Relaxed structures: NiSn4

Films of NiSn4 with (100) faces were cut to different thicknesses. Each has the bulk's composition, and bare surfaces. The in-plane lattice was held at the bulk's, and all atoms relaxed.

The (100) surface of NiSn4 (P4/nbm), 6.3 Å film, relaxed in PBEsol:
10
Lattice="6.2558 0 0 0 5.6834 0 0 0 18.3886" pbc="T T F"
Sn 4.692 1.127 7.132
Sn 1.564 4.557 7.132
Sn 1.564 1.736 8.128
Sn 4.692 3.948 8.128
Ni 0 0 9.195
Ni 3.128 0 9.194
Sn 4.692 1.736 10.26
Sn 1.564 3.948 10.26
Sn 1.564 1.127 11.257
Sn 4.692 4.557 11.257

The (100) surface of NiSn4 (P4/nbm), 6.3 Å film, relaxed in r2SCAN:
10
Lattice="6.1841 0 0 0 6.176 0 0 0 18.3886" pbc="T T F"
Sn 4.638 1.291 7.197
Sn 1.546 4.885 7.197
Sn 1.546 1.869 8.14
Sn 4.638 4.307 8.14
Ni 0 0 9.194
Ni 3.092 0 9.194
Sn 4.638 1.869 10.248
Sn 1.546 4.307 10.248
Sn 1.546 1.291 11.192
Sn 4.638 4.885 11.192

The (100) surface of NiSn4 (P4/nbm), 9.4 Å film, relaxed in PBEsol:
15
Lattice="6.2558 0 0 0 5.6834 0 0 0 21.5164" pbc="T T F"
Sn 4.382 0.826 6.459
Sn 1.874 4.858 6.459
Ni 0 0 7.941
Sn 2.074 1.405 8.622
Sn 4.182 4.278 8.622
Sn 5.029 1.481 9.64
Sn 1.227 4.202 9.64
Ni 3.128 0 10.758
Sn 1.227 1.481 11.876
Sn 5.029 4.202 11.876
Sn 4.182 1.405 12.894
Sn 2.074 4.278 12.894
Ni 0 0 13.576
Sn 1.874 0.826 15.057
Sn 4.382 4.858 15.057

The (100) surface of NiSn4 (P4/nbm), 9.4 Å film, relaxed in r2SCAN:
15
Lattice="6.1841 0 0 0 6.176 0 0 0 21.5164" pbc="T T F"
Sn 4.345 0.774 6.44
Sn 1.839 5.403 6.44
Ni 0 0 7.981
Sn 1.968 1.48 8.694
Sn 4.216 4.696 8.694
Sn 4.872 1.615 9.526
Sn 1.312 4.561 9.526
Ni 3.092 0 10.758
Sn 1.312 1.615 11.99
Sn 4.872 4.561 11.99
Sn 4.216 1.48 12.823
Sn 1.968 4.696 12.823
Ni 0 0 13.535
Sn 1.839 0.774 15.077
Sn 4.345 5.403 15.077

The (100) surface of NiSn4 (P4/nbm), 12.5 Å film, relaxed in PBEsol:
20
Lattice="6.2558 0 0 0 5.6834 0 0 0 24.6442" pbc="T T F"
Sn 4.407 0.863 6.546
Sn 1.849 4.82 6.546
Ni 0 0 8.013
Sn 2.059 1.431 8.646
Sn 4.197 4.253 8.646
Sn 5.013 1.495 9.663
Sn 1.243 4.189 9.663
Ni 3.128 0 10.801
Sn 1.149 1.427 11.866
Sn 5.107 4.256 11.866
Sn 4.277 1.427 12.778
Sn 1.979 4.256 12.778
Ni 0 0 13.843
Sn 1.885 1.495 14.981
Sn 4.371 4.189 14.981
Sn 5.187 1.431 15.998
Sn 1.069 4.253 15.998
Ni 3.128 0 16.631
Sn 1.279 0.863 18.098
Sn 4.977 4.82 18.098

The (100) surface of NiSn4 (P4/nbm), 12.5 Å film, relaxed in r2SCAN:
20
Lattice="6.1841 0 0 0 6.176 0 0 0 24.6442" pbc="T T F"
Sn 4.357 0.766 6.525
Sn 1.827 5.41 6.525
Ni 0 0 8.066
Sn 1.927 1.474 8.832
Sn 4.257 4.702 8.832
Sn 4.848 1.701 9.457
Sn 1.336 4.475 9.457
Ni 3.092 0 10.854
Sn 1.502 1.585 12.199
Sn 4.682 4.591 12.199
Sn 4.594 1.585 12.445
Sn 1.59 4.591 12.445
Ni 0 0 13.79
Sn 1.756 1.701 15.187
Sn 4.428 4.475 15.187
Sn 5.02 1.474 15.812
Sn 1.165 4.702 15.812
Ni 3.092 0 16.578
Sn 1.265 0.766 18.12
Sn 4.919 5.41 18.12
